Relaxed structures from a DFT study of interstitial H in amorphous In-Ga-Zn oxide (In:Ga:Zn = 4:1:1)

They can include metastable forms and reference structures, such as a clean host or a free molecule. Learned potentials proposed many of the starting structures, and made any amorphous part.

A periodic cell (Ga12HIn48O102Zn12, charge +1), relaxed in r2SCAN:
175
Lattice="13.0452 0 0 0 13.0452 0 0 0 13.0452" pbc="T T T"
O 3.31 8.45 0.08
Zn 4.401 1.801 0.261
O 9.64 2.427 0.335
O 9.904 5.447 0.322
O 5.405 6.04 0.402
In 12.549 11.443 0.446
O 7.123 3.466 0.503
O 7.688 7.999 0.494
O 0.901 9.756 0.476
Ga 2.532 12.617 0.539
O 12.381 4.302 0.598
O 0.363 6.883 0.595
O 6.083 9.939 0.736
O 8.591 11.123 0.737
In 6.641 12.086 0.762
O 2.567 1.381 0.879
O 10.98 8.28 1.048
Zn 10.643 0.967 1.285
In 4.129 10.104 1.25
O 2.263 4.374 1.421
In 4.337 4.495 1.428
O 12.647 1.651 1.476
In 11.517 6.23 1.527
In 8.813 4.126 1.574
O 4.639 12.195 1.648
O 7.559 0.768 1.669
Zn 6.543 6.863 1.781
In 1.649 8.092 1.809
In 8.039 9.564 1.977
O 4.834 2.566 2.144
Ga 12.38 3.371 2.249
O 1.871 12.172 2.22
Ga 6.518 2.042 2.534
O 12.02 11.152 2.458
In 1.349 1.114 2.742
O 10.609 3.66 2.673
O 7.918 5.712 2.686
O 3.038 9.443 2.834
O 12.884 5.281 3.007
O 2.484 6.58 2.986
In 11.375 9.078 2.994
O 10.128 0.682 3.135
Ga 1.655 4.859 3.117
O 5.235 5.45 3.147
Zn 0.942 10.736 3.075
O 6.916 8.224 3.215
O 7.064 11.196 3.158
O 7.724 3.239 3.331
O 10.749 6.906 3.402
O 0.371 8.84 3.366
O 0.728 2.978 3.508
O 9.372 9.265 3.592
In 4.463 12.753 3.569
In 8.232 12.872 3.699
O 6.147 0.851 4.008
Ga 6.728 4.746 4.052
In 8.736 7.088 4.071
In 11.393 12.297 4.189
O 0.125 0.297 4.331
In 9.729 2.802 4.33
O 3.011 0.983 4.386
In 3.913 6.42 4.472
In 6.189 9.724 4.498
O 2.731 4.484 4.61
Ga 3.149 9.577 4.705
In 11.901 5.764 4.794
O 4.45 11.021 4.766
Zn 3.747 2.799 4.854
O 11.607 10.241 5.044
O 1.651 10.855 5.003
O 4.678 8.312 5.097
O 5.685 3.509 5.242
O 9.53 12.024 5.226
O 8.427 1.419 5.295
Zn 13.02 2.426 5.279
O 10.159 4.697 5.311
O 7.162 6.034 5.323
O 11.147 2.111 5.716
In 0.304 9.22 5.75
In 9.586 9.939 5.668
In 1.625 12.832 5.722
O 2.227 8.337 5.772
O 12.228 7.466 5.928
In 6.516 1.62 6.014
O 9.195 7.801 6.037
O 0.002 4.416 6.106
O 7.474 10.055 6.095
O 6.071 12.67 6.576
O 0.959 1.505 6.714
O 3.854 5.836 6.651
Zn 4.434 11.758 6.684
In 9.764 0.822 6.837
In 1.997 4.51 6.761
O 3.495 3 6.877
In 10.935 3.861 7.115
In 7.509 7.058 7.11
In 5.307 4.34 7.212
In 3.789 7.9 7.243
Ga 7.302 11.477 7.243
O 11.618 12.88 7.212
In 10.837 7.546 7.431
O 4.215 10.007 7.487
O 2.825 12.536 7.487
O 9.279 2.705 7.799
O 0.191 10.218 7.775
O 6.306 2.584 7.851
O 10.188 9.589 7.898
O 8.569 12.599 7.947
Ga 12.721 1.098 8.107
Zn 2.788 1.593 8.063
O 10.234 5.629 8.099
O 5.709 7.7 8.239
O 6.952 5.297 8.319
O 12.093 2.796 8.493
In 2.508 10.534 8.56
In 11.381 11.287 8.574
O 2.353 8.158 8.772
O 1.899 4.648 8.922
O 12.424 7.287 8.86
O 7.167 10.479 8.871
O 8.272 7.712 8.98
In 8.394 3.926 9.197
Zn 5.446 9.5 9.209
O 1.229 1.407 9.273
Zn 0.241 9.008 9.27
Ga 8.768 9.459 9.397
Ga 5.809 1.943 9.518
O 5.959 0.137 9.634
O 4.027 2.398 9.616
In 1.328 6.546 9.775
Ga 6.587 6.759 9.771
O 12.114 12.91 9.771
In 0.337 3.271 10.04
In 11.133 5.931 9.972
O 9.69 11.096 9.985
In 7.868 12.348 9.972
O 3.981 10.382 10.199
O 1.265 10.861 10.195
O 9.994 4.246 10.521
O 5.082 5.613 10.463
H 3.367 1.182 10.596
O 7.026 2.924 10.601
In 1.052 12.861 10.586
In 3.403 4.089 10.674
O 12.905 5.199 10.851
O 0.84 8.272 10.998
O 5.859 8.257 10.989
O 3.127 0.348 11.072
O 7.706 5.93 11.086
In 4.821 12.126 11.115
O 8.939 0.568 11.204
Zn 10.94 0.658 11.206
O 8.59 9.177 11.337
O 10.837 7.386 11.352
O 12.172 2.169 11.521
O 2.59 5.956 11.472
O 6.716 11.242 11.604
O 1.666 3.247 11.705
In 2.219 9.723 11.73
In 6.343 4.576 11.95
In 4.34 7.072 11.939
O 11.725 10.306 11.916
Ga 6.885 9.355 12.145
In 9.789 10.945 12.122
In 10.888 3.685 12.274
In 9.039 7.12 12.26
In 12.344 8.403 12.449
O 5.818 0.661 12.542
In 7.776 1.72 12.497
O 4.49 3.586 12.456
O 0.861 12.807 12.643
O 3.374 11.272 12.669
In 1.127 5.078 12.778
Zn 0.709 1.875 12.857
O 10.922 12.691 12.932

A periodic cell (Ga12In48O102Zn12), relaxed in r2SCAN:
174
Lattice="13.0452 0 0 0 13.0452 0 0 0 13.0452" pbc="T T T"
O 3.242 8.403 0.127
O 9.89 5.428 0.332
O 9.597 2.455 0.363
Ga 2.607 12.641 0.364
O 5.379 6.024 0.456
O 7.63 8.052 0.517
In 12.635 11.525 0.525
O 7.024 3.442 0.638
O 12.371 4.273 0.601
O 0.305 6.864 0.595
O 0.811 9.672 0.552
O 8.537 11.174 0.732
In 6.567 12.133 0.734
O 6.034 9.997 0.76
O 2.572 1.391 0.907
O 10.851 8.204 1.033
Zn 10.624 0.984 1.295
In 4.069 10.085 1.289
O 2.252 4.327 1.389
O 12.622 1.627 1.46
In 4.335 4.449 1.477
In 8.784 4.14 1.617
In 11.498 6.179 1.553
O 4.509 12.221 1.58
O 7.483 0.796 1.71
In 1.633 8.038 1.836
Zn 6.491 6.862 1.854
O 1.611 12.095 1.932
In 7.996 9.616 1.989
Ga 12.377 3.331 2.249
Ga 6.473 2.125 2.538
O 11.952 11.088 2.461
O 4.751 2.734 2.617
In 1.364 1.043 2.683
O 10.612 3.662 2.685
O 7.921 5.744 2.692
O 2.518 6.514 2.889
O 2.982 9.461 2.909
O 12.891 5.255 3.01
In 11.334 9.061 2.965
Zn 1.03 10.639 3.045
O 10.117 0.673 3.131
Ga 1.656 4.811 3.088
O 5.24 5.516 3.207
O 6.903 8.258 3.221
O 7.023 11.24 3.162
O 7.722 3.269 3.388
O 10.752 6.898 3.425
O 0.316 8.769 3.364
O 0.741 2.931 3.48
In 4.535 12.766 3.529
O 9.344 9.273 3.597
In 8.216 12.902 3.694
O 6.165 0.878 4.042
Ga 6.702 4.77 4.138
In 8.733 7.117 4.08
In 11.38 12.246 4.165
O 0.119 0.236 4.272
O 2.967 0.876 4.289
In 9.726 2.81 4.351
In 3.826 6.457 4.497
In 6.187 9.735 4.51
Zn 3.908 2.859 4.584
O 2.728 4.501 4.588
O 4.489 11.048 4.699
In 11.912 5.728 4.794
Ga 3.2 9.564 4.898
O 1.625 10.757 4.999
O 4.722 8.28 5.119
O 11.604 10.186 5.068
Zn 13.035 2.36 5.237
O 9.528 12.008 5.217
O 8.448 1.407 5.31
O 10.187 4.677 5.344
O 7.25 6.085 5.327
O 5.745 3.566 5.369
O 2.216 8.068 5.636
In 1.627 12.764 5.636
O 11.169 2.081 5.689
In 0.316 9.101 5.668
In 9.592 9.934 5.691
In 6.542 1.641 6.034
O 12.226 7.394 5.967
O 0.018 4.36 6.094
O 9.189 7.827 6.077
O 7.472 10.079 6.11
O 6.057 12.676 6.631
O 0.912 1.401 6.683
O 3.474 2.876 6.69
In 2.026 4.457 6.713
O 3.852 5.756 6.732
Zn 4.442 11.735 6.67
In 9.801 0.809 6.831
O 3.717 9.948 6.952
In 11.021 3.833 7.118
In 7.468 7.062 7.136
O 11.616 12.841 7.237
In 3.743 7.819 7.28
Ga 7.331 11.506 7.255
In 5.188 4.178 7.438
In 10.813 7.509 7.444
O 2.82 12.552 7.414
Zn 2.71 1.529 7.814
O 9.403 2.676 7.825
O 0.22 10.183 7.781
O 6.586 2.595 7.877
O 10.228 9.559 7.968
O 8.585 12.63 7.961
Ga 12.753 1.036 8.144
O 10.215 5.586 8.116
O 5.675 7.779 8.249
O 6.93 5.334 8.398
O 12.162 2.753 8.501
In 2.447 10.536 8.467
In 11.439 11.274 8.616
O 2.335 8.138 8.813
O 1.879 4.645 8.895
O 12.413 7.222 8.852
O 7.255 10.507 8.887
O 8.231 7.739 9.014
In 8.425 3.927 9.12
O 1.377 1.444 9.238
Zn 0.237 8.942 9.224
O 4.385 3.015 9.278
Zn 5.595 9.477 9.283
Ga 8.829 9.473 9.442
Ga 5.935 2.051 9.536
O 6.016 0.26 9.657
O 4.196 10.681 9.689
In 1.296 6.519 9.78
Ga 6.622 6.77 9.833
O 12.281 12.914 9.761
In 0.389 3.266 10.031
In 11.105 5.913 9.999
O 9.759 11.132 10.015
In 7.902 12.38 9.989
O 1.411 10.888 10.227
O 9.967 4.239 10.531
O 5.11 5.708 10.547
In 1.318 12.921 10.558
O 7.125 2.989 10.682
In 3.417 4.175 10.662
O 12.895 5.182 10.863
O 0.739 8.268 10.992
O 5.829 8.343 11.025
In 4.813 12.177 11.016
Zn 11.044 0.628 11.202
O 7.705 6.014 11.211
O 8.995 0.549 11.254
O 10.789 7.421 11.314
O 8.601 9.242 11.377
O 3.252 0.435 11.453
O 12.189 2.198 11.513
O 2.568 5.989 11.477
O 6.675 11.275 11.589
O 1.713 3.255 11.692
In 2.033 9.674 11.848
In 6.373 4.609 12.016
In 4.343 7.094 11.998
O 11.743 10.345 12.02
Ga 6.886 9.41 12.183
In 9.815 11.024 12.167
In 10.868 3.671 12.275
In 9.062 7.186 12.37
O 5.862 0.724 12.532
In 7.773 1.734 12.516
O 4.493 3.613 12.454
In 12.258 8.401 12.483
O 0.858 12.848 12.549
O 3.367 11.11 12.601
Zn 4.143 1.746 12.734
In 1.112 5.07 12.78
Zn 0.707 1.864 12.85
O 10.967 12.726 12.957

A periodic cell (Ga12In48O102Zn12), relaxed in HSE06:
174
Lattice="13.0452 0 0 0 13.0452 0 0 0 13.0452" pbc="T T T"
O 3.248 8.41 0.116
Ga 2.578 12.64 0.342
O 9.597 2.456 0.351
O 9.892 5.429 0.358
O 5.377 6.023 0.466
O 7.654 8.062 0.519
In 12.624 11.518 0.52
O 7.057 3.464 0.603
O 12.372 4.275 0.602
O 0.318 6.855 0.601
O 0.809 9.666 0.553
O 8.516 11.151 0.703
In 6.567 12.135 0.731
O 6.033 9.996 0.756
O 2.562 1.377 0.907
O 10.891 8.187 1.048
Zn 10.616 0.983 1.289
In 4.072 10.091 1.277
O 2.271 4.361 1.393
O 12.618 1.631 1.455
In 4.349 4.444 1.475
In 8.784 4.136 1.623
In 11.507 6.179 1.558
O 4.531 12.206 1.595
O 7.474 0.786 1.735
In 1.632 8.041 1.837
Zn 6.511 6.864 1.852
O 1.587 12.1 1.91
In 7.993 9.62 1.993
Ga 12.369 3.328 2.25
O 11.944 11.074 2.45
Ga 6.476 2.101 2.58
O 4.768 2.739 2.609
In 1.345 1.034 2.675
O 10.597 3.623 2.687
O 7.92 5.735 2.706
O 2.487 6.533 2.92
O 2.981 9.47 2.888
O 12.878 5.237 3.018
In 11.339 9.051 2.959
Zn 1.031 10.637 3.03
O 10.111 0.636 3.123
Ga 1.65 4.82 3.087
O 5.23 5.51 3.219
O 6.916 8.262 3.228
O 7.05 11.224 3.178
O 7.717 3.27 3.394
O 10.75 6.881 3.43
O 0.312 8.767 3.358
O 0.729 2.915 3.475
In 4.524 12.755 3.532
O 9.356 9.255 3.581
In 8.224 12.888 3.699
O 6.149 0.861 4.061
Ga 6.697 4.774 4.143
In 8.737 7.114 4.083
In 11.37 12.228 4.144
O 0.106 0.208 4.259
O 2.951 0.85 4.273
In 9.722 2.814 4.366
In 3.819 6.456 4.492
In 6.189 9.728 4.512
Zn 3.906 2.879 4.583
O 2.717 4.506 4.586
O 4.496 11.037 4.692
In 11.914 5.728 4.801
Ga 3.197 9.558 4.886
O 1.623 10.749 4.986
O 4.71 8.279 5.094
O 11.6 10.173 5.065
Zn 13.027 2.364 5.247
O 9.535 11.993 5.205
O 8.446 1.403 5.309
O 7.269 6.079 5.335
O 5.739 3.556 5.372
O 10.21 4.665 5.353
O 2.211 8.079 5.641
In 0.315 9.096 5.647
In 1.611 12.748 5.613
O 11.155 2.088 5.7
In 9.587 9.927 5.667
In 6.542 1.628 6.035
O 12.229 7.394 5.966
O 0.031 4.364 6.098
O 9.188 7.831 6.082
O 7.479 10.097 6.096
O 6.052 12.674 6.646
O 0.882 1.357 6.68
O 3.447 2.886 6.7
In 2.028 4.475 6.72
O 3.851 5.758 6.726
Zn 4.438 11.726 6.663
In 9.786 0.835 6.848
O 3.709 9.937 6.947
In 11.025 3.839 7.129
In 7.476 7.045 7.145
In 3.737 7.819 7.275
Ga 7.338 11.513 7.251
O 11.571 12.86 7.272
In 5.178 4.17 7.434
In 10.826 7.52 7.441
O 2.804 12.539 7.38
Zn 2.665 1.508 7.775
O 9.402 2.704 7.842
O 0.217 10.201 7.795
O 6.564 2.59 7.853
O 10.232 9.552 7.984
O 8.57 12.653 7.962
O 10.249 5.603 8.121
Ga 12.737 1.033 8.159
O 5.667 7.774 8.237
O 6.94 5.331 8.406
O 12.175 2.761 8.499
In 2.459 10.542 8.46
In 11.432 11.274 8.611
O 2.335 8.128 8.808
O 1.876 4.659 8.896
O 12.42 7.228 8.855
O 7.266 10.518 8.88
O 8.207 7.749 9.011
In 8.444 3.954 9.143
O 1.372 1.438 9.242
Zn 0.265 8.933 9.211
O 4.421 3.077 9.289
Zn 5.608 9.476 9.283
Ga 8.826 9.479 9.437
Ga 5.949 2.078 9.528
O 4.227 10.724 9.637
O 6.028 0.293 9.687
In 1.307 6.52 9.79
Ga 6.619 6.777 9.836
O 12.291 12.901 9.762
In 0.395 3.273 10.03
In 11.132 5.927 10.002
O 9.759 11.142 10.017
In 7.901 12.389 9.988
O 1.46 10.89 10.23
O 9.98 4.276 10.546
In 1.32 12.912 10.549
O 5.115 5.726 10.569
O 7.14 3.01 10.67
In 3.422 4.184 10.676
O 12.911 5.187 10.855
O 0.744 8.274 10.997
O 5.827 8.351 11.034
In 4.816 12.183 11
O 8.981 0.563 11.246
Zn 11.043 0.629 11.204
O 7.698 6.024 11.218
O 10.793 7.396 11.345
O 8.603 9.245 11.367
O 3.253 0.416 11.462
O 12.178 2.216 11.504
O 2.577 5.988 11.483
O 6.662 11.281 11.58
O 1.711 3.267 11.687
In 2.022 9.674 11.864
In 6.373 4.616 12.01
In 4.351 7.096 12.011
O 11.729 10.324 12.05
Ga 6.895 9.422 12.182
In 9.813 11.012 12.161
In 10.864 3.678 12.283
In 9.057 7.171 12.368
In 7.773 1.748 12.506
O 4.5 3.61 12.456
In 12.265 8.388 12.487
O 0.839 12.843 12.529
O 5.882 0.73 12.55
O 3.353 11.108 12.609
Zn 4.151 1.737 12.75
Zn 0.691 1.863 12.842
In 1.116 5.07 12.782
O 10.958 12.712 12.951

A periodic cell (Ga12HIn48O102Zn12, charge +1), relaxed in r2SCAN:
175
Lattice="13.0452 0 0 0 13.0452 0 0 0 13.0452" pbc="T T T"
O 3.281 8.448 0.072
Zn 4.404 1.826 0.256
O 9.635 2.427 0.342
O 9.898 5.447 0.318
O 5.392 6.054 0.409
O 7.12 3.467 0.503
O 7.669 8.013 0.483
O 0.874 9.74 0.527
In 12.559 11.464 0.48
Ga 2.594 12.595 0.529
O 12.366 4.291 0.605
O 0.341 6.876 0.595
O 6.062 9.954 0.745
O 8.577 11.121 0.706
In 6.625 12.093 0.741
O 2.579 1.363 0.872
O 10.939 8.265 1.048
Zn 10.63 0.963 1.287
In 4.105 10.084 1.268
O 2.238 4.298 1.413
O 12.644 1.635 1.467
In 4.308 4.528 1.452
In 11.506 6.216 1.535
In 8.806 4.132 1.576
O 4.584 12.216 1.584
O 7.55 0.771 1.661
Zn 6.52 6.878 1.792
In 1.642 8.078 1.829
In 8.049 9.573 1.966
O 4.833 2.586 2.143
Ga 12.366 3.35 2.246
O 1.861 12.154 2.192
Ga 6.52 2.06 2.521
O 12.035 11.133 2.476
In 1.342 1.096 2.724
O 10.601 3.659 2.678
O 7.899 5.72 2.677
O 2.52 6.519 2.869
O 3.024 9.45 2.885
O 12.881 5.277 3.009
In 11.369 9.074 2.99
O 10.135 0.671 3.136
Ga 1.642 4.825 3.102
Zn 1.002 10.691 3.085
O 7.073 11.215 3.119
O 5.199 5.483 3.172
O 6.929 8.236 3.204
O 7.716 3.253 3.336
O 10.741 6.899 3.406
O 0.353 8.806 3.376
O 0.711 2.961 3.503
In 4.452 12.796 3.512
O 9.372 9.271 3.588
In 8.237 12.878 3.689
O 6.144 0.86 3.995
Ga 6.697 4.766 4.049
In 8.728 7.088 4.069
In 11.399 12.275 4.196
O 0.131 0.277 4.322
In 9.713 2.813 4.338
O 2.996 1 4.359
In 3.824 6.489 4.474
In 6.193 9.75 4.463
O 2.697 4.506 4.615
O 4.489 11.078 4.688
Zn 3.731 2.821 4.844
In 11.896 5.75 4.792
Ga 3.201 9.602 4.847
O 1.654 10.819 5.035
O 4.721 8.322 5.09
O 11.613 10.217 5.057
O 5.67 3.513 5.23
O 9.529 12.014 5.222
O 8.422 1.412 5.292
Zn 13.013 2.416 5.274
O 10.155 4.697 5.321
O 7.177 6.035 5.323
O 2.225 8.141 5.634
O 11.139 2.108 5.71
In 0.326 9.154 5.707
In 9.592 9.931 5.666
In 1.63 12.832 5.709
O 12.213 7.441 5.939
In 6.508 1.627 6.001
O 9.184 7.806 6.041
O 13.03 4.404 6.118
O 7.47 10.058 6.082
Zn 4.442 11.778 6.64
O 6.081 12.673 6.596
O 0.946 1.501 6.705
O 3.841 5.828 6.664
In 9.771 0.827 6.834
In 1.983 4.509 6.765
O 3.484 3.004 6.866
O 3.788 9.999 7.038
In 10.94 3.856 7.119
In 7.459 7.108 7.087
In 5.291 4.344 7.198
Ga 7.331 11.485 7.229
O 11.622 12.871 7.21
In 3.726 7.874 7.263
In 10.82 7.521 7.435
O 2.857 12.614 7.463
O 6.311 2.606 7.834
O 9.271 2.714 7.792
O 0.209 10.203 7.763
O 10.197 9.565 7.916
O 8.598 12.595 7.943
Ga 12.728 1.087 8.104
Zn 2.802 1.592 8.056
O 10.2 5.612 8.117
O 5.66 7.772 8.229
O 6.92 5.338 8.312
O 12.083 2.777 8.503
In 2.472 10.608 8.495
In 11.4 11.271 8.565
O 12.421 7.243 8.85
O 2.315 8.126 8.793
O 1.889 4.628 8.932
O 7.206 10.487 8.857
O 8.221 7.727 8.971
In 8.396 3.964 9.175
Zn 0.285 8.956 9.218
O 1.237 1.399 9.269
Zn 5.548 9.47 9.282
Ga 8.79 9.457 9.4
Ga 5.829 1.973 9.509
O 6.007 0.175 9.627
O 4.043 2.412 9.612
In 1.31 6.514 9.798
Ga 6.581 6.755 9.766
O 12.135 12.889 9.769
O 4.099 10.532 9.902
In 0.337 3.254 10.043
In 11.127 5.916 9.98
O 9.715 11.098 9.987
In 7.893 12.353 9.966
O 1.323 10.859 10.202
O 9.985 4.237 10.528
O 5.072 5.638 10.466
H 3.379 1.2 10.61
O 7.035 2.959 10.593
In 1.068 12.86 10.593
In 3.398 4.087 10.678
O 12.891 5.178 10.869
O 0.794 8.262 11
O 5.845 8.281 11
O 3.141 0.365 11.084
O 7.697 5.941 11.089
In 4.833 12.146 11.058
O 8.954 0.571 11.206
Zn 10.954 0.646 11.2
O 10.808 7.399 11.325
O 8.59 9.185 11.333
O 12.18 2.154 11.527
O 2.577 5.947 11.488
O 6.704 11.243 11.592
O 1.666 3.237 11.705
In 2.106 9.713 11.796
In 4.325 7.075 11.943
O 11.747 10.312 11.948
In 6.337 4.588 11.959
In 9.807 10.948 12.119
Ga 6.891 9.366 12.163
In 10.887 3.669 12.272
In 9.03 7.122 12.269
O 5.823 0.681 12.529
In 7.778 1.729 12.485
O 4.483 3.612 12.464
In 12.301 8.386 12.456
O 3.385 11.22 12.606
O 0.892 12.782 12.646
In 1.116 5.061 12.792
Zn 0.731 1.856 12.859
O 10.929 12.691 12.937

A periodic cell (Ga12HIn48O102Zn12, charge +1), relaxed in HSE06:
175
Lattice="13.0452 0 0 0 13.0452 0 0 0 13.0452" pbc="T T T"
O 3.316 8.46 0.056
Zn 4.399 1.799 0.262
O 9.633 2.43 0.317
O 9.898 5.447 0.336
O 5.401 6.036 0.403
In 12.532 11.434 0.434
O 7.143 3.474 0.469
O 7.707 8.006 0.486
O 0.897 9.758 0.463
Ga 2.487 12.618 0.512
O 12.373 4.308 0.59
O 0.373 6.878 0.597
O 6.075 9.933 0.725
O 8.57 11.097 0.707
In 6.639 12.078 0.759
O 2.556 1.37 0.866
O 11.021 8.263 1.06
In 4.125 10.11 1.23
Zn 10.629 0.966 1.273
O 2.278 4.415 1.418
In 4.346 4.49 1.422
O 12.639 1.656 1.466
In 11.517 6.229 1.526
In 8.809 4.121 1.572
O 7.553 0.756 1.67
O 4.657 12.171 1.663
Zn 6.564 6.864 1.766
In 1.637 8.1 1.811
In 8.033 9.566 1.975
O 4.857 2.571 2.121
Ga 12.37 3.372 2.243
O 1.835 12.181 2.188
O 12.006 11.143 2.439
Ga 6.523 2.027 2.542
In 1.322 1.103 2.732
O 10.594 3.623 2.664
O 7.917 5.706 2.688
O 3.032 9.451 2.807
O 12.871 5.265 3.008
O 2.452 6.603 3.013
In 11.378 9.068 2.99
O 10.117 0.656 3.124
Ga 1.648 4.871 3.111
Zn 0.924 10.745 3.066
O 5.224 5.438 3.151
O 6.922 8.227 3.214
O 7.083 11.184 3.162
O 7.719 3.238 3.325
O 10.745 6.89 3.402
O 0.365 8.846 3.356
O 0.717 2.962 3.495
O 9.378 9.248 3.57
In 4.465 12.749 3.565
In 8.236 12.861 3.699
O 6.145 0.84 4.007
Ga 6.725 4.746 4.047
In 8.737 7.087 4.065
In 11.38 12.283 4.166
O 0.112 0.272 4.32
In 9.73 2.802 4.335
O 3.008 0.965 4.373
In 3.907 6.414 4.457
In 6.183 9.717 4.49
O 2.718 4.489 4.6
Ga 3.135 9.576 4.679
O 4.449 11.013 4.747
In 11.905 5.769 4.796
Zn 3.721 2.801 4.858
O 11.594 10.231 5.027
O 1.642 10.86 4.982
O 4.658 8.309 5.064
O 5.681 3.499 5.238
O 9.53 12.011 5.207
O 8.425 1.42 5.293
Zn 13.016 2.437 5.289
O 10.186 4.684 5.309
O 7.183 6.023 5.319
In 9.574 9.932 5.641
O 11.134 2.12 5.722
In 0.295 9.237 5.749
In 1.615 12.825 5.705
O 2.22 8.378 5.786
O 12.232 7.473 5.917
In 6.514 1.611 6.004
O 9.187 7.802 6.033
O 0.021 4.426 6.099
O 7.473 10.078 6.067
O 3.855 5.841 6.633
O 6.062 12.672 6.577
O 0.941 1.47 6.712
Zn 4.429 11.745 6.662
In 9.748 0.847 6.848
In 1.999 4.537 6.761
O 3.467 3.016 6.873
In 10.928 3.869 7.118
In 7.519 7.027 7.113
In 5.301 4.332 7.19
In 3.783 7.905 7.228
Ga 7.304 11.486 7.228
O 11.572 12.904 7.238
In 10.852 7.564 7.418
O 4.228 9.997 7.485
O 2.813 12.512 7.465
O 6.264 2.57 7.827
O 9.275 2.729 7.811
O 0.132 10.226 7.767
O 10.169 9.584 7.894
O 8.552 12.62 7.94
Ga 12.704 1.101 8.111
Zn 2.76 1.601 8.055
O 10.268 5.654 8.088
O 5.699 7.682 8.222
O 6.945 5.278 8.312
O 12.101 2.811 8.482
In 2.56 10.543 8.578
In 11.364 11.288 8.556
O 2.348 8.167 8.761
O 1.898 4.673 8.915
O 12.427 7.296 8.857
O 7.173 10.487 8.853
O 8.242 7.712 8.973
In 8.391 3.931 9.214
Zn 0.277 9.006 9.241
Zn 5.461 9.49 9.2
O 1.21 1.413 9.276
Ga 8.757 9.459 9.38
Ga 5.797 1.95 9.506
O 4.018 2.409 9.622
O 5.964 0.151 9.652
In 1.333 6.553 9.781
Ga 6.573 6.76 9.766
O 12.118 12.895 9.767
In 0.327 3.28 10.038
In 11.149 5.946 9.962
O 9.684 11.1 9.978
In 7.865 12.352 9.964
O 4.006 10.393 10.198
O 1.295 10.857 10.178
O 9.993 4.28 10.52
O 5.075 5.614 10.472
H 3.361 1.171 10.576
O 7.016 2.934 10.582
In 1.049 12.848 10.56
In 3.394 4.09 10.681
O 12.912 5.207 10.833
O 3.124 0.331 11.034
O 0.843 8.278 10.996
O 5.856 8.251 10.992
O 7.688 5.931 11.086
In 4.826 12.13 11.113
O 8.92 0.58 11.191
Zn 10.935 0.653 11.202
O 8.587 9.172 11.318
O 10.835 7.357 11.375
O 12.149 2.191 11.507
O 2.591 5.955 11.472
O 6.711 11.241 11.594
O 1.649 3.263 11.699
In 2.208 9.725 11.737
In 6.333 4.573 11.939
In 4.344 7.067 11.945
O 11.703 10.282 11.94
Ga 6.889 9.36 12.137
In 9.779 10.93 12.107
In 9.027 7.103 12.245
In 10.872 3.696 12.271
In 12.347 8.389 12.444
In 7.769 1.719 12.49
O 4.487 3.59 12.453
O 5.823 0.652 12.551
O 0.832 12.803 12.609
O 3.36 11.282 12.668
Zn 0.683 1.878 12.841
In 1.125 5.083 12.775
O 10.907 12.675 12.921
